Relaxed structures from a DFT study of interstitial F in amorphous In-Zn oxide (In:Zn = 2:1)

They can include metastable forms and reference structures, such as a clean host or a free molecule. Learned potentials proposed many of the starting structures, and made any amorphous part.

A periodic cell (FIn48O96Zn24, charge -1), relaxed in r2SCAN:
169
Lattice="13.0218 0 0 0 13.0218 0 0 0 13.0218" pbc="T T T"
Zn 5.544 10.874 0.018
O 3.551 4.731 0.109
O 2.953 1.152 0.345
In 12.981 7.558 0.322
O 2.135 7.611 0.479
O 10.869 8.059 0.603
O 2.526 10.879 0.631
Zn 12.849 4.591 0.762
Zn 10.008 6.277 0.784
O 0.474 12.849 0.929
In 5.868 6.126 1.032
Zn 7.264 8.966 0.989
Zn 3.259 9.156 0.962
In 7.024 2.898 1.091
O 10.912 4.237 1.078
O 1.031 3.163 1.224
O 6.417 12.159 1.198
In 3.281 3.053 1.277
O 7.734 7.123 1.327
O 5.198 9.374 1.331
O 10.267 0.107 1.497
O 11.658 10.412 1.484
In 8.462 11.916 1.535
In 2.448 12.567 1.808
O 0.28 6.215 1.919
O 5.179 3.034 2.211
O 8.527 9.932 2.251
In 2.351 6.584 2.416
In 12.146 12.171 2.402
In 10.514 8.908 2.51
O 8.427 2.829 2.618
O 4.463 6.634 2.551
O 10.315 6.414 2.718
O 2.814 4.386 2.927
O 2.683 8.8 2.931
O 6.753 5.099 2.977
Zn 9.498 1.118 3.07
In 10.39 4.125 3.096
In 5.791 12.551 3.172
O 3.77 0.001 3.254
In 4.826 8.703 3.321
In 8.256 6.629 3.409
O 1.084 11.632 3.352
O 7.938 12.944 3.398
In 4.77 4.705 3.654
O 12.291 8.626 3.699
O 1.087 1.453 3.806
In 12.442 6.52 3.847
In 1.201 3.534 3.888
O 5.787 10.555 3.935
O 6.777 7.991 4.029
O 10.575 2.32 4.135
O 12.32 4.437 4.095
In 1.118 9.688 4.07
O 11.3 12.832 4.085
O 1.52 6.502 4.328
O 9.506 8.502 4.344
In 7.453 3.502 4.353
In 7.831 9.879 4.371
Zn 12.324 1.402 4.514
O 9.006 4.93 4.553
Zn 2.282 13.018 4.654
O 5.462 3.357 5.252
O 5.785 12.829 5.336
O 4.645 6.019 5.385
O 4.294 8.703 5.458
O 8.954 11.273 5.486
Zn 7.795 13.007 5.561
O 8.089 2.035 5.706
In 11.151 8.679 5.73
Zn 10.88 11.813 5.657
O 11.475 6.592 5.804
In 2.722 7.218 5.836
Zn 4.931 1.491 5.852
O 1.547 4.126 5.853
O 1.301 8.764 5.924
O 12.221 10.453 5.912
In 4.794 10.833 5.863
O 2.71 11.433 5.935
In 6.113 7.627 6.017
O 3.031 1.151 6.117
Zn 9.595 5.9 6.246
In 10.173 2.284 6.261
O 12.367 2.368 6.268
In 12.571 4.596 6.5
O 6.79 9.684 6.467
O 7.729 6.391 6.558
O 10.74 0.285 6.873
Zn 2.067 2.618 6.872
In 4.753 4.677 6.947
O 10.487 4.294 7.021
In 1.012 10.402 7.179
O 9.814 8.899 7.339
Zn 12.685 0.912 7.507
Zn 7.347 2.482 7.529
In 8.46 10.587 7.486
Zn 2.85 12.781 7.487
O 3.091 6.193 7.634
O 7.915 12.698 7.599
O 5.701 1.502 7.668
O 0.901 12.431 7.885
O 3.567 3.408 8.049
O 4.79 11.108 7.993
O 5.614 7.54 8.112
O 9.14 2.24 8.24
O 6.387 4.226 8.237
O 0.308 5.212 8.332
O 1.109 2.197 8.526
In 7.242 6.202 8.606
Zn 5.832 9.453 8.572
O 2.37 9.385 8.653
In 6.091 12.677 8.689
In 9.73 0.206 8.76
O 12.635 10.254 8.919
In 9.684 4.114 9.014
O 9.312 6.155 9.043
In 2.229 4.672 9.084
In 3.613 7.536 9.134
In 10.839 9.181 9.096
O 9.8 11.086 9.131
Zn 5.079 2.565 9.167
O 11.732 0.795 9.346
O 7.092 10.704 9.299
O 3.553 13.02 9.315
Zn 2.431 1.532 9.788
O 12.096 7.676 9.822
In 3.524 10.897 9.913
In 13.009 12.193 9.863
In 0.795 8.93 10.12
In 12.728 2.495 10.174
O 4.625 9.04 10.203
O 6.187 1.009 10.307
O 3.934 5.481 10.257
In 12.664 5.716 10.272
O 11.259 4.015 10.352
O 1.862 7.148 10.437
O 8.391 3.579 10.619
O 7.208 6.857 10.631
O 1.076 4.043 10.739
O 1.571 10.982 10.737
O 9.002 0.172 10.757
O 3.932 2.516 10.784
Zn 9.278 7.109 10.798
O 9.725 9.007 10.942
In 8.392 10.827 10.887
O 1.015 0.882 11.008
Zn 7.798 1.729 11.095
Zn 6.007 8.244 11.386
Zn 7.583 5.123 11.494
Zn 4.644 4.152 11.601
O 4.591 11.683 11.599
In 4.489 0.683 11.674
O 11.902 11.772 11.719
In 3.044 6.42 12.019
O 9.401 5.657 12.139
O 12.991 9.246 12.149
O 11.685 1.972 12.194
In 10.123 3.575 12.231
O 7.009 9.724 12.213
O 12.586 5.847 12.327
In 10.396 0.266 12.367
In 10.927 9.905 12.51
O 4.913 7.196 12.562
In 0.758 11.141 12.653
O 9.329 11.319 12.699
O 6.328 4.447 12.782
In 0.726 1.63 12.922
O 8.655 2.118 12.867
F 5.841 1.602 12.96

A periodic cell (FIn48O96Zn24, charge -1), relaxed in HSE06:
169
Lattice="13.0218 0 0 0 13.0218 0 0 0 13.0218" pbc="T T T"
Zn 5.559 10.874 0.007
O 3.497 4.735 0.087
In 13.005 7.558 0.315
O 2.933 1.158 0.358
O 2.138 7.607 0.495
O 10.905 8.053 0.613
O 2.506 10.878 0.641
Zn 12.85 4.601 0.771
Zn 10.098 6.246 0.765
O 0.464 12.835 0.929
In 5.838 6.132 1.021
Zn 7.248 8.972 1.002
Zn 3.254 9.164 0.988
In 6.983 2.925 1.091
O 10.908 4.239 1.086
O 1.021 3.158 1.191
O 6.448 12.12 1.211
In 3.242 3.071 1.268
O 7.673 7.123 1.33
O 5.191 9.377 1.349
O 10.255 0.101 1.472
O 11.608 10.413 1.503
In 8.486 11.889 1.536
In 2.445 12.565 1.801
O 0.282 6.232 1.928
O 5.135 3.071 2.181
O 8.535 9.918 2.257
In 2.351 6.589 2.426
In 12.148 12.151 2.401
O 4.456 6.627 2.549
In 10.52 8.881 2.518
O 8.382 2.834 2.615
O 10.289 6.42 2.713
O 2.793 4.389 2.937
O 2.7 8.792 2.948
Zn 9.467 1.146 3.022
O 6.734 5.088 2.986
In 10.396 4.139 3.108
In 5.809 12.51 3.168
O 3.789 12.983 3.227
In 4.845 8.694 3.329
O 1.086 11.616 3.337
In 8.229 6.611 3.367
O 7.947 12.926 3.387
In 4.759 4.702 3.649
O 12.306 8.62 3.699
O 1.096 1.48 3.82
In 1.204 3.546 3.925
In 12.467 6.526 3.865
O 6.795 7.983 4.044
O 5.809 10.537 3.957
O 10.559 2.323 4.116
O 12.325 4.448 4.083
In 1.127 9.682 4.053
O 11.333 12.825 4.079
O 1.536 6.517 4.338
O 9.527 8.519 4.349
In 7.452 3.508 4.353
In 7.849 9.865 4.377
Zn 12.319 1.412 4.501
O 8.995 4.937 4.534
Zn 2.325 0.011 4.647
O 5.465 3.362 5.242
O 5.791 12.825 5.319
O 4.643 6.013 5.387
O 4.32 8.7 5.458
O 8.953 11.259 5.496
Zn 7.799 13.001 5.555
O 8.092 2.047 5.703
In 11.141 8.676 5.736
Zn 10.884 11.817 5.65
O 11.481 6.597 5.798
In 2.74 7.242 5.832
Zn 4.946 1.487 5.854
O 1.513 4.13 5.878
O 1.342 8.801 5.908
O 12.207 10.433 5.938
In 4.808 10.834 5.869
O 2.743 11.447 5.937
In 6.127 7.627 6.025
O 3.042 1.169 6.122
Zn 9.591 5.891 6.231
In 10.169 2.277 6.253
O 12.346 2.37 6.262
In 12.554 4.59 6.519
O 6.802 9.677 6.487
O 7.732 6.4 6.57
O 10.734 0.287 6.876
Zn 2.065 2.623 6.888
In 4.757 4.684 6.94
O 10.48 4.287 7.018
In 1.009 10.405 7.176
O 9.833 8.91 7.36
Zn 12.672 0.915 7.513
Zn 7.352 2.496 7.527
In 8.474 10.585 7.492
Zn 2.848 12.783 7.482
O 3.084 6.232 7.631
O 7.931 12.69 7.605
O 5.716 1.491 7.675
O 0.893 12.42 7.875
O 3.555 3.445 8.047
O 4.814 11.135 7.992
O 5.62 7.535 8.111
O 9.15 2.238 8.233
O 6.383 4.239 8.212
O 0.296 5.232 8.332
O 1.092 2.181 8.528
In 7.242 6.197 8.603
Zn 5.843 9.463 8.555
O 2.368 9.411 8.654
In 6.126 12.671 8.692
In 9.736 0.205 8.765
O 12.641 10.254 8.928
In 9.686 4.101 9.017
O 9.301 6.128 9.047
Zn 5.043 2.539 9.144
In 2.22 4.715 9.07
In 3.615 7.56 9.128
In 10.854 9.185 9.107
O 9.801 11.086 9.144
O 7.114 10.7 9.305
O 3.526 13.017 9.32
O 11.738 0.783 9.355
Zn 2.41 1.529 9.805
O 12.116 7.677 9.821
In 3.528 10.909 9.909
In 13.017 12.19 9.853
In 0.8 8.941 10.121
In 12.724 2.492 10.179
O 4.633 9.056 10.179
O 6.194 0.977 10.316
O 3.908 5.495 10.252
In 12.643 5.709 10.271
O 11.255 4.002 10.356
O 1.894 7.199 10.449
O 8.387 3.577 10.601
O 7.206 6.841 10.621
O 1.062 4.056 10.7
O 1.573 10.991 10.732
O 9.039 0.198 10.767
O 3.941 2.497 10.78
Zn 9.265 7.092 10.796
O 9.75 8.993 10.946
In 8.408 10.785 10.887
O 0.991 0.893 11.021
Zn 7.807 1.726 11.103
Zn 6.005 8.235 11.372
Zn 7.586 5.108 11.505
Zn 4.598 4.16 11.594
O 4.56 11.688 11.615
In 4.504 0.68 11.672
O 11.919 11.757 11.718
In 3.045 6.442 12.018
O 9.403 5.641 12.146
O 11.667 1.963 12.202
In 10.106 3.56 12.24
O 13.001 9.252 12.162
O 7.01 9.713 12.208
O 12.589 5.857 12.324
In 10.429 0.229 12.352
In 10.941 9.892 12.524
O 4.9 7.204 12.555
In 0.771 11.145 12.637
O 9.341 11.298 12.683
O 6.293 4.462 12.776
In 0.708 1.612 12.934
O 8.605 2.185 12.881
F 5.833 1.563 12.995
